Relaxed structures from a DFT study of Ag on Si's site in SiGe (F-43m)

They can include metastable forms and reference structures, such as a clean host or a free molecule. Learned potentials proposed many of the starting structures, and made any amorphous part.

A periodic cell (AgGe128Si127, charge -1), relaxed in HSE06:
256
Lattice="-11.1025 11.1025 11.1025 11.1025 -11.1025 11.1025 11.1025 11.1025 -11.1025" pbc="T T T"
Si 6.953 9.704 -6.948
Si 12.491 9.699 -6.946
Ge 11.105 8.303 -5.563
Ge 8.359 11.098 -5.584
Ge 5.561 13.881 -5.562
Si 4.157 4.171 -4.156
Si 9.712 4.163 -4.152
Si 15.276 4.161 -4.153
Si 6.941 6.939 -4.166
Si 12.493 6.929 -4.161
Si 4.173 9.718 -4.174
Si 9.724 9.704 -4.178
Si 6.986 12.493 -4.211
Ge 2.77 2.783 -2.766
Ge 8.316 2.779 -2.765
Ge 13.882 2.774 -2.769
Ge 5.546 5.564 -2.771
Ge 11.101 5.551 -2.769
Ge 8.334 8.325 -2.78
Ge 13.875 8.324 -2.777
Ge 5.618 11.102 -2.843
Ge 5.551 16.645 -2.776
Ge 2.772 19.405 -2.764
Si 4.258 12.496 -1.482
Si 4.142 1.39 -1.367
Si 9.705 1.386 -1.382
Si 15.274 1.39 -1.382
Si 1.388 4.18 -1.381
Si 6.932 4.171 -1.381
Si 12.49 4.161 -1.384
Si 9.717 6.94 -1.385
Si 15.263 6.939 -1.385
Si 4.162 6.965 -1.386
Si 6.949 9.718 -1.398
Si 1.418 9.776 -1.382
Si 4.146 17.999 -1.371
Si 1.386 20.801 -1.381
Ge 2.88 11.197 -0.106
Ge 2.765 -0.009 0.01
Ge 8.316 -0.004 0.003
Ge 13.881 0.002 0.002
Ge 19.438 -0.006 0.005
Ge 0.009 2.786 0.01
Ge 5.541 2.783 0.005
Ge 11.098 2.774 0.002
Ge 16.664 2.781 0.003
Ge 13.877 5.55 0.002
Ge 2.772 5.577 0.003
Ge 8.325 5.556 0.003
Ge 11.103 8.329 0.001
Ge 0.015 8.396 0.016
Ge 5.552 8.35 0.005
Ge 8.333 11.105 -0.004
Ge 5.565 13.875 -0.009
Ge 2.76 16.585 0.016
Ge 0.002 19.404 0.003
Si 9.711 -1.387 1.388
Si 15.268 -1.388 1.388
Si 1.387 1.388 1.388
Si 6.929 1.388 1.388
Si 12.49 1.388 1.388
Si 18.051 1.388 1.388
Si -1.382 4.18 1.389
Si 4.156 4.18 1.387
Si 9.711 4.164 1.388
Si 15.268 4.164 1.388
Si 12.49 6.94 1.388
Si 1.387 6.977 1.388
Si 6.94 6.951 1.384
Si 9.717 9.718 1.388
Si -1.382 9.776 1.419
Si 4.156 9.777 1.357
Ag 1.388 12.491 1.389
Si 6.947 12.491 1.388
Si 4.157 15.206 1.419
Si 1.387 18.005 1.388
Si -1.382 20.801 1.387
Ge 13.877 -2.773 2.774
Ge 0.009 -0.009 2.766
Ge 5.541 -0.006 2.771
Ge 11.098 0.003 2.774
Ge 16.664 -0.004 2.773
Ge -2.767 2.783 2.771
Ge 2.765 2.786 2.766
Ge 8.316 2.781 2.773
Ge 13.881 2.774 2.774
Ge 11.103 5.55 2.774
Ge 0.002 5.577 2.773
Ge 5.539 5.576 2.773
Ge 8.333 8.329 2.777
Ge 2.759 8.396 2.76
Ge 5.564 11.107 2.786
Ge 0.015 16.585 2.76
Ge 5.553 16.632 2.771
Ge -2.764 19.405 2.773
Ge 2.772 19.404 2.773
Ge -0.107 11.197 2.881
Ge 2.881 13.786 2.881
Si -1.368 1.39 4.143
Si 4.142 1.387 4.143
Si 4.146 6.982 4.147
Si -1.372 17.999 4.147
Si 9.717 -4.164 4.161
Si 15.263 -4.162 4.161
Si 6.932 -1.395 4.158
Si 12.49 -1.384 4.16
Si 9.705 1.391 4.158
Si 15.274 1.386 4.158
Si -4.157 4.171 4.158
Si 1.386 4.18 4.157
Si 6.924 4.176 4.154
Si 12.49 4.161 4.16
Si 9.716 6.939 4.161
Si -1.387 6.965 4.162
Si -4.175 9.718 4.174
Si 6.949 9.717 4.165
Si 1.356 9.777 4.157
Si 1.418 15.205 4.158
Si 4.162 18.017 4.163
Si -1.483 12.496 4.258
Si 4.258 12.486 4.258
Ge 5.546 -2.787 5.547
Ge 11.101 -2.774 5.545
Ge 16.658 -2.778 5.544
Ge 2.77 -0.006 5.542
Ge 8.316 -0.002 5.541
Ge 13.882 0.003 5.545
Ge 0.005 2.783 5.542
Ge 5.518 2.782 5.519
Ge 11.098 2.774 5.545
Ge -2.771 5.564 5.547
Ge 2.772 5.576 5.54
Ge 8.322 5.554 5.544
Ge 13.879 5.551 5.545
Ge 8.334 -5.548 5.556
Ge 13.875 -5.547 5.553
Ge 5.551 8.336 5.552
Ge 11.105 8.323 5.553
Ge 0.004 8.35 5.553
Ge -2.843 11.102 5.619
Ge 2.785 11.107 5.565
Ge 8.337 11.101 5.562
Ge -5.562 13.881 5.562
Ge -0.01 13.875 5.565
Ge 5.618 13.88 5.619
Ge -2.777 16.645 5.552
Ge 2.77 16.632 5.554
Si 6.941 -4.162 6.942
Si 12.493 -4.152 6.938
Si 4.157 -1.395 6.932
Si 9.712 -1.386 6.928
Si 1.387 1.388 6.93
Si 6.891 1.386 6.892
Si 12.49 1.388 6.93
Si -1.382 4.171 6.932
Si 4.154 4.176 6.925
Si 9.704 4.161 6.929
Si 15.267 4.163 6.928
Si -4.167 6.939 6.942
Si 6.936 6.94 6.936
Si 12.486 6.928 6.938
Si 1.384 6.951 6.941
Si -1.399 9.718 6.95
Si 9.72 9.708 6.946
Si 1.387 12.491 6.948
Si 9.724 -6.927 6.954
Si -6.949 9.704 6.954
Si 4.165 9.717 6.95
Si -4.211 12.493 6.987
Si 6.986 12.489 6.987
Ge 5.555 -5.548 8.335
Ge 11.105 -5.526 8.339
Ge 8.326 -2.766 8.327
Ge 13.873 -2.753 8.325
Ge 0.002 -0.004 8.317
Ge 5.54 -0.002 8.316
Ge 11.092 0.004 8.313
Ge -2.766 2.779 8.316
Ge 2.772 2.781 8.317
Ge 8.259 2.777 8.26
Ge 13.887 2.772 8.313
Ge 11.107 5.529 8.325
Ge 0.002 5.556 8.326
Ge 5.543 5.554 8.323
Ge -2.78 8.325 8.335
Ge 2.776 8.329 8.334
Ge 8.331 8.315 8.332
Ge -0.005 11.105 8.334
Ge 5.561 11.101 8.338
Ge 8.359 -8.321 8.36
Ge -5.585 11.098 8.36
Si 9.619 1.382 9.62
Si 9.735 -9.716 9.736
Si 6.953 -6.927 9.724
Si 9.731 -4.12 9.732
Si 1.387 -1.387 9.712
Si 6.927 -1.386 9.713
Si -1.383 1.386 9.706
Si 4.157 1.391 9.706
Si 12.46 4.102 9.722
Si -4.153 4.163 9.713
Si 1.387 4.164 9.712
Si 6.928 4.161 9.705
Si -1.386 6.94 9.718
Si 4.16 6.939 9.717
Si 9.716 6.914 9.716
Si -4.179 9.704 9.724
Si 1.387 9.718 9.718
Si 6.945 9.708 9.721
Ge 10.996 2.682 10.997
Ge 8.338 -5.526 11.106
Ge 5.544 -2.774 11.102
Ge 2.774 0.003 11.099
Ge 8.312 0.004 11.093
Ge 0.001 2.774 11.099
Ge 5.544 2.774 11.099
Ge 2.774 5.55 11.104
Ge 8.325 5.529 11.108
Ge -2.77 5.551 11.102
Ge -5.564 8.303 11.106
Ge 0 8.329 11.104
Ge 5.552 8.323 11.105
Si 6.937 -4.152 12.494
Si 4.16 -1.384 12.491
Si 1.387 1.388 12.491
Si 6.93 1.388 12.491
Si 9.721 4.102 12.46
Si -1.385 4.161 12.491
Si 4.16 4.161 12.491
Si -4.162 6.929 12.494
Si 1.387 6.94 12.491
Si 6.937 6.928 12.487
Si -6.946 9.699 12.492
Ge 5.552 -5.547 13.876
Ge 2.774 -2.773 13.878
Ge 8.324 -2.753 13.873
Ge 0.001 0.002 13.882
Ge 5.544 0.003 13.883
Ge -2.77 2.774 13.883
Ge 2.774 2.774 13.882
Ge 8.312 2.772 13.888
Ge 0.001 5.55 13.877
Ge 5.544 5.551 13.879
Ge -2.777 8.324 13.876
Si 4.16 -4.162 15.264
Si 1.387 -1.388 15.269
Si -1.383 1.39 15.275
Si 4.157 1.386 15.275
Si -4.153 4.161 15.277
Si 1.387 4.164 15.269
Si 6.927 4.163 15.268
Ge 5.543 -2.778 16.658
Ge 2.772 -0.004 16.665
Ge 0.002 2.781 16.665
Si 1.387 1.388 18.052
Ge 0.005 -0.006 19.439

A periodic cell (AgGe128Si127, charge +1, net moment 2 μB), relaxed in DD-r2SCAN (7.7% exact exchange):
256
Lattice="-11.077 11.077 11.077 11.077 -11.077 11.077 11.077 11.077 -11.077" pbc="T T T"
Si 9.691 9.695 -9.692
Ge 8.308 8.312 -8.306
Si 9.688 6.931 -6.916
Si 6.922 9.695 -6.924
Ge 8.307 5.539 -5.536
Ge 13.852 5.565 -5.512
Ge 11.078 8.313 -5.535
Ge 8.317 11.076 -5.548
Ge 5.542 13.845 -5.543
Si 6.922 6.924 -4.152
Si 9.692 9.696 -4.153
Si 6.939 12.466 -4.17
Si 4.16 15.235 -4.162
Si 9.69 4.156 -4.15
Si 15.23 4.155 -4.149
Si 12.457 6.939 -4.137
Ge 2.767 2.769 -2.768
Ge 8.306 2.77 -2.766
Ge 13.846 2.769 -2.766
Ge 5.54 5.535 -2.771
Ge 11.076 5.539 -2.766
Ge 8.311 8.306 -2.771
Ge 5.564 11.071 -2.796
Si 4.148 1.387 -1.379
Si 9.691 1.385 -1.383
Si 15.231 1.384 -1.383
Si 1.384 4.153 -1.385
Si 6.922 4.154 -1.382
Si 12.461 4.154 -1.383
Si 17.999 4.152 -1.384
Si 4.153 6.919 -1.386
Si 9.692 6.924 -1.382
Si 15.227 6.922 -1.384
Si 6.927 9.693 -1.386
Si 4.186 12.464 -1.414
Si 1.422 15.231 -1.384
Ge 2.828 11.018 -0.117
Ge 2.767 0.001 0.003
Ge 8.308 0.002 0.001
Ge 19.384 0.002 0
Ge 0 2.77 0.001
Ge 5.538 2.769 0.001
Ge 11.077 2.769 -0.001
Ge 16.615 2.768 0
Ge 2.769 5.536 0
Ge 8.308 5.538 -0.001
Ge 13.844 5.538 0.001
Ge -0.001 8.302 0
Ge 5.543 8.303 -0.008
Ge 11.077 8.308 0.001
Ge 8.31 11.077 0
Ge 5.543 13.846 0
Ge 2.78 16.631 0.007
Ge 0.002 19.391 0.003
Si 4.154 -1.382 1.385
Si 9.697 -1.379 1.383
Si 15.232 -1.386 1.387
Si 1.385 1.385 1.386
Si 6.922 1.385 1.384
Si 12.462 1.384 1.384
Si 17.999 1.385 1.384
Si 15.225 4.149 1.383
Si -1.386 4.153 1.384
Si 4.154 4.153 1.386
Si 9.692 4.153 1.386
Si 1.382 6.918 1.383
Si 6.925 6.92 1.389
Si 12.461 6.923 1.384
Si 4.151 9.695 1.382
Si 9.693 9.691 1.386
Ag 1.412 12.433 1.413
Si 6.928 12.463 1.383
Si -1.385 15.231 1.423
Si 4.186 15.261 1.383
Si 1.386 18.008 1.387
Ge 2.772 -2.764 2.773
Ge 8.317 -2.76 2.77
Ge 0.002 0.001 2.768
Ge 5.539 0.002 2.769
Ge 11.079 0.002 2.769
Ge 16.616 0.001 2.768
Ge -2.769 2.769 2.768
Ge 2.77 2.771 2.771
Ge 8.307 2.77 2.768
Ge 13.844 2.767 2.769
Ge -0.001 5.536 2.77
Ge 5.536 5.54 2.77
Ge 11.076 5.539 2.768
Ge 16.605 5.529 2.77
Ge 2.761 8.312 2.762
Ge 8.305 8.309 2.77
Ge 13.844 8.307 2.769
Ge -0.118 11.018 2.829
Ge 5.534 11.085 2.762
Ge 11.075 11.075 2.771
Ge 2.828 13.963 2.829
Ge 0.006 16.631 2.781
Si -1.38 1.387 4.149
Si 15.227 -4.154 4.154
Si 4.155 -4.149 4.156
Si 1.384 -1.382 4.155
Si 6.922 -1.384 4.151
Si 12.461 -1.386 4.152
Si 4.155 1.382 4.156
Si 9.691 1.385 4.151
Si 15.231 1.385 4.152
Si 1.385 4.153 4.155
Si 6.924 4.153 4.155
Si 12.461 4.155 4.151
Si -1.386 6.919 4.153
Si 4.151 6.926 4.152
Si 9.693 6.922 4.155
Si 1.382 9.695 4.152
Si 6.919 9.694 4.152
Si -1.415 12.464 4.187
Si 4.152 12.464 4.152
Si -4.163 15.235 4.161
Si 1.382 15.261 4.187
Ge 8.311 -5.537 5.541
Ge 5.54 -2.765 5.541
Ge 11.077 -2.773 5.534
Ge 16.617 -2.772 5.534
Ge 2.768 0.002 5.539
Ge 8.308 -0.001 5.535
Ge 13.849 -0.003 5.533
Ge 0.001 2.769 5.538
Ge 5.539 2.772 5.54
Ge 11.079 2.767 5.533
Ge -2.771 5.535 5.54
Ge 2.769 5.54 5.537
Ge 8.307 5.539 5.539
Ge 13.847 5.538 5.535
Ge -0.009 8.303 5.543
Ge 5.535 8.31 5.536
Ge 11.074 8.306 5.54
Ge 2.761 11.085 5.535
Ge 8.305 11.077 5.537
Ge -5.544 13.845 5.542
Ge -0.001 13.846 5.544
Ge 5.543 13.855 5.544
Ge -2.797 11.071 5.565
Si 15.227 -6.923 6.924
Si 6.922 -4.156 6.922
Si 12.457 -4.17 6.907
Si 4.15 -1.384 6.923
Si 9.688 -1.392 6.915
Si 15.232 -1.387 6.918
Si 1.384 1.385 6.923
Si 6.922 1.374 6.923
Si 12.463 1.382 6.916
Si 9.699 4.147 6.924
Si -1.383 4.154 6.923
Si 4.154 4.152 6.924
Si -4.153 6.924 6.922
Si 1.388 6.92 6.926
Si 6.924 6.922 6.925
Si 12.471 6.924 6.923
Si -6.924 9.695 6.923
Si -1.386 9.693 6.928
Si 4.151 9.694 6.92
Si 9.693 9.692 6.925
Si -4.171 12.466 6.94
Si 1.382 12.463 6.929
Si 6.926 12.458 6.926
Ge 8.308 -8.306 8.309
Ge 5.54 -5.537 8.311
Ge 11.076 -5.541 8.307
Ge 2.77 -2.76 8.318
Ge 8.307 -2.771 8.308
Ge 13.852 -2.796 8.281
Ge 0 0.002 8.309
Ge 5.534 -0.001 8.309
Ge 11.083 -0.012 8.292
Ge -2.767 2.769 8.307
Ge 2.767 2.77 8.307
Ge 8.304 2.774 8.305
Ge 13.857 2.763 8.292
Ge -5.537 5.539 8.308
Ge -0.002 5.538 8.309
Ge 5.538 5.539 8.308
Ge 11.072 5.541 8.305
Ge -8.307 8.312 8.309
Ge -2.771 8.306 8.311
Ge 2.769 8.309 8.306
Ge 8.307 8.308 8.308
Ge -5.549 11.076 8.318
Ge -0.001 11.077 8.311
Ge 5.536 11.077 8.306
Si 9.692 -9.693 9.693
Si 9.69 -4.158 9.691
Si 1.382 -1.379 9.698
Si 6.914 -1.392 9.689
Si 12.459 -1.417 9.663
Si 9.692 1.347 9.692
Si -1.384 1.385 9.692
Si 4.15 1.385 9.692
Si 6.923 4.147 9.7
Si -4.151 4.156 9.691
Si 1.385 4.153 9.693
Si -6.917 6.931 9.689
Si -1.383 6.924 9.693
Si 4.154 6.922 9.694
Si 9.699 6.922 9.7
Si -9.693 9.695 9.692
Si -4.153 9.696 9.693
Si 1.385 9.691 9.694
Si 6.924 9.692 9.694
Ge 11.006 2.839 11.007
Ge 8.306 -5.541 11.077
Ge 5.533 -2.773 11.078
Ge 2.768 0.002 11.08
Ge 8.291 -0.012 11.084
Ge -0.002 2.769 11.078
Ge 5.532 2.767 11.08
Ge -2.767 5.539 11.077
Ge 2.767 5.539 11.077
Ge 8.305 5.541 11.073
Ge -5.535 8.313 11.078
Ge 0.001 8.308 11.077
Ge 5.539 8.306 11.075
Ge 2.77 11.075 11.076
Si 6.906 -4.17 12.457
Si 4.151 -1.386 12.462
Si 9.662 -1.417 12.46
Si 1.384 1.384 12.463
Si 6.915 1.382 12.464
Si -1.384 4.154 12.461
Si 4.15 4.155 12.462
Si -4.138 6.939 12.457
Si 1.384 6.923 12.461
Si 6.922 6.924 12.472
Ge 5.533 -0.003 13.85
Ge -2.767 2.769 13.847
Ge 2.768 2.767 13.845
Ge 0 5.538 13.845
Ge 5.534 5.538 13.848
Ge 2.768 8.307 13.845
Ge 8.281 -2.796 13.853
Ge 8.291 2.763 13.858
Ge -5.513 5.565 13.853
Si 6.924 -6.923 15.227
Si 4.153 -4.154 15.228
Si 1.386 -1.386 15.233
Si 6.918 -1.387 15.233
Si -1.384 1.384 15.232
Si 4.151 1.385 15.232
Si 1.382 4.149 15.226
Si -4.15 4.155 15.23
Si -1.385 6.922 15.227
Ge 5.533 -2.772 16.618
Ge 2.767 0.001 16.617
Ge 0 2.768 16.616
Ge 2.769 5.529 16.606
Si 1.384 1.385 18
Si -1.385 4.152 18
Ge -0.001 0.002 19.385

A periodic cell (AgGe128Si127, charge +1, net moment 2 μB), relaxed in r2SCAN:
256
Lattice="-11.0935 11.0935 11.0935 11.0935 -11.0935 11.0935 11.0935 11.0935 -11.0935" pbc="T T T"
Si 9.705 9.709 -9.706
Ge 8.321 8.323 -8.319
Si 9.703 6.939 -6.927
Si 6.933 9.709 -6.934
Ge 8.329 11.092 -5.556
Ge 5.55 13.866 -5.552
Ge 8.319 5.546 -5.545
Ge 13.872 5.572 -5.519
Ge 11.094 8.324 -5.543
Si 9.704 4.161 -4.156
Si 15.252 4.162 -4.154
Si 6.931 6.934 -4.158
Si 9.706 9.71 -4.159
Si 6.949 12.485 -4.177
Si 12.475 6.949 -4.143
Ge 2.771 2.773 -2.772
Ge 8.318 2.774 -2.77
Ge 13.866 2.774 -2.77
Ge 5.547 5.544 -2.774
Ge 11.092 5.548 -2.77
Ge 8.322 8.318 -2.775
Ge 5.572 11.087 -2.8
Si 4.153 1.389 -1.381
Si 9.705 1.387 -1.385
Si 15.254 1.386 -1.385
Si 1.385 4.159 -1.386
Si 6.931 4.16 -1.384
Si 12.479 4.161 -1.385
Si 18.026 4.158 -1.385
Si 4.158 6.93 -1.387
Si 9.706 6.934 -1.384
Si 15.249 6.933 -1.385
Si 6.936 9.708 -1.388
Si 4.191 12.482 -1.416
Si 1.419 15.253 -1.387
Ge 2.825 11.042 -0.113
Ge 2.77 0 0.003
Ge 8.319 0.001 0.001
Ge 19.412 0.002 0
Ge 0 2.775 0.001
Ge 5.545 2.773 0.002
Ge 11.092 2.773 -0.001
Ge 16.639 2.772 0.001
Ge 2.772 5.545 0.001
Ge 8.319 5.547 -0.001
Ge 13.864 5.546 0.001
Ge -0.001 8.317 0.001
Ge 5.548 8.318 -0.008
Ge 11.092 8.321 0.002
Ge 8.322 11.094 0
Ge 5.55 13.867 0.001
Ge 2.783 16.652 0.008
Ge 0.002 19.418 0.003
Si 4.159 -1.385 1.387
Si 9.711 -1.382 1.385
Si 15.254 -1.388 1.39
Si 1.387 1.387 1.388
Si 6.932 1.387 1.387
Si 12.48 1.386 1.387
Si 18.026 1.387 1.387
Si -1.388 4.159 1.387
Si 4.16 4.159 1.388
Si 9.706 4.16 1.388
Si 15.247 4.155 1.385
Si 1.384 6.93 1.385
Si 6.934 6.932 1.391
Si 12.479 6.934 1.387
Si 4.153 9.713 1.384
Si 9.707 9.706 1.388
Ag 1.41 12.456 1.413
Si 6.937 12.482 1.386
Si -1.385 15.249 1.42
Si 4.189 15.28 1.389
Si 1.388 18.032 1.39
Ge 2.775 -2.769 2.777
Ge 8.329 -2.764 2.775
Ge 0.001 0 2.772
Ge 5.546 0.001 2.773
Ge 11.095 0.002 2.773
Ge 16.64 0 2.772
Ge -2.773 2.773 2.772
Ge 2.774 2.775 2.775
Ge 8.318 2.774 2.772
Ge 13.864 2.771 2.773
Ge -0.001 5.545 2.774
Ge 5.543 5.549 2.774
Ge 11.092 5.548 2.772
Ge 16.63 5.537 2.775
Ge 2.763 8.327 2.766
Ge 8.317 8.322 2.774
Ge 13.864 8.32 2.773
Ge -0.111 11.04 2.831
Ge 5.54 11.103 2.767
Ge 11.091 11.092 2.776
Ge 2.829 13.972 2.832
Ge 0.007 16.651 2.784
Si 4.161 -4.156 4.163
Si 15.25 -4.16 4.16
Si 1.385 -1.385 4.161
Si 6.932 -1.387 4.157
Si 12.479 -1.388 4.158
Si -1.382 1.389 4.155
Si 4.159 1.384 4.161
Si 9.705 1.387 4.157
Si 15.254 1.387 4.158
Si 1.386 4.159 4.161
Si 6.933 4.159 4.161
Si 12.479 4.161 4.157
Si -1.389 6.93 4.16
Si 4.156 6.938 4.158
Si 9.707 6.933 4.161
Si 1.381 9.71 4.16
Si 6.929 9.709 4.159
Si -1.417 12.48 4.193
Si 4.16 12.485 4.163
Si -4.168 15.257 4.167
Si 1.387 15.28 4.192
Ge 8.323 -5.545 5.549
Ge 5.548 -2.769 5.55
Ge 11.093 -2.777 5.542
Ge 16.642 -2.776 5.542
Ge 2.772 0.001 5.548
Ge 8.319 -0.001 5.542
Ge 13.869 -0.003 5.542
Ge 0 2.773 5.547
Ge 5.545 2.776 5.547
Ge 11.094 2.771 5.541
Ge -2.776 5.544 5.549
Ge 2.772 5.549 5.545
Ge 8.318 5.548 5.546
Ge 13.867 5.546 5.543
Ge 5.542 8.324 5.544
Ge 11.09 8.319 5.548
Ge 2.765 11.102 5.543
Ge 8.317 11.094 5.546
Ge -0.009 8.315 5.553
Ge -2.801 11.087 5.575
Ge -5.552 13.866 5.551
Ge -0.001 13.867 5.552
Ge 5.553 13.875 5.556
Si 9.706 -6.935 6.934
Si 15.249 -6.934 6.935
Si 6.932 -4.162 6.933
Si 12.474 -4.176 6.918
Si 4.156 -1.386 6.934
Si 9.701 -1.394 6.925
Si 15.254 -1.388 6.929
Si 1.385 1.387 6.934
Si 6.93 1.377 6.931
Si 12.481 1.384 6.927
Si -1.385 4.16 6.933
Si 4.159 4.159 6.935
Si 9.712 4.154 6.934
Si 15.259 4.164 6.925
Si -4.16 6.934 6.933
Si 1.389 6.93 6.938
Si 6.933 6.932 6.935
Si 12.489 6.934 6.932
Si -6.935 9.709 6.934
Si -1.389 9.707 6.939
Si 4.157 9.709 6.932
Si 9.707 9.706 6.935
Si 1.384 12.482 6.94
Si 6.937 12.477 6.939
Si -4.178 12.485 6.951
Ge 8.321 -8.318 8.323
Ge 5.548 -5.545 8.325
Ge 11.092 -5.549 8.32
Ge 2.773 -2.764 8.331
Ge 8.319 -2.775 8.32
Ge 13.872 -2.799 8.294
Ge 0 0.001 8.321
Ge 5.541 -0.001 8.321
Ge 11.097 -0.011 8.304
Ge -2.772 2.774 8.32
Ge 2.77 2.774 8.32
Ge 8.313 2.778 8.314
Ge 13.877 2.768 8.305
Ge -5.546 5.546 8.321
Ge -0.003 5.545 8.322
Ge 5.545 5.547 8.32
Ge 11.088 5.55 8.316
Ge -8.32 8.323 8.322
Ge -2.776 8.318 8.325
Ge 2.772 8.322 8.319
Ge 8.318 8.32 8.32
Ge -5.558 11.092 8.331
Ge -0.001 11.093 8.324
Ge 5.544 11.093 8.32
Si 9.707 -9.708 9.709
Si 9.704 -4.163 9.706
Si 1.383 -1.381 9.713
Si 6.925 -1.393 9.704
Si 12.478 -1.416 9.678
Si -1.387 1.387 9.707
Si 4.156 1.387 9.706
Si 9.702 1.353 9.703
Si -4.158 4.161 9.706
Si 1.387 4.159 9.708
Si 6.933 4.153 9.713
Si -6.929 6.939 9.704
Si -1.386 6.934 9.708
Si 4.16 6.932 9.709
Si 9.713 6.932 9.714
Si -9.708 9.709 9.707
Si -4.161 9.71 9.708
Si 1.386 9.706 9.709
Si 6.934 9.706 9.709
Ge 11.027 2.833 11.023
Ge 8.319 -5.549 11.094
Ge 5.541 -2.777 11.095
Ge 2.772 0.002 11.096
Ge 8.305 -0.011 11.1
Ge -0.002 2.773 11.094
Ge 5.54 2.771 11.096
Ge -2.772 5.547 11.094
Ge 2.77 5.547 11.094
Ge 8.317 5.548 11.089
Ge -5.545 8.324 11.095
Ge 0 8.32 11.094
Ge 5.547 8.318 11.091
Ge 2.774 11.092 11.093
Si 6.917 -4.176 12.476
Si 4.157 -1.387 12.481
Si 9.678 -1.415 12.481
Si 1.385 1.386 12.482
Si 6.926 1.384 12.483
Si -1.387 4.16 12.48
Si 4.156 4.16 12.481
Si -4.145 6.949 12.476
Si 1.385 6.933 12.48
Si 6.933 6.933 12.491
Ge 8.293 -2.799 13.873
Ge 5.541 -0.003 13.87
Ge -2.772 2.774 13.868
Ge 2.772 2.771 13.866
Ge 8.306 2.766 13.878
Ge 0 5.546 13.865
Ge 5.542 5.545 13.868
Ge -5.522 5.572 13.874
Ge 2.772 8.319 13.865
Si 6.934 -6.934 15.25
Si 1.383 4.155 15.249
Si 4.158 -4.16 15.251
Si 1.388 -1.388 15.255
Si 6.928 -1.389 15.256
Si -1.387 1.386 15.255
Si 4.157 1.387 15.255
Si -4.157 4.161 15.254
Si -1.387 6.932 15.25
Ge 5.541 -2.776 16.643
Ge 2.771 0 16.642
Ge -0.001 2.772 16.641
Ge 2.773 5.537 16.631
Si 1.385 1.387 18.028
Ge -0.001 0.002 19.414
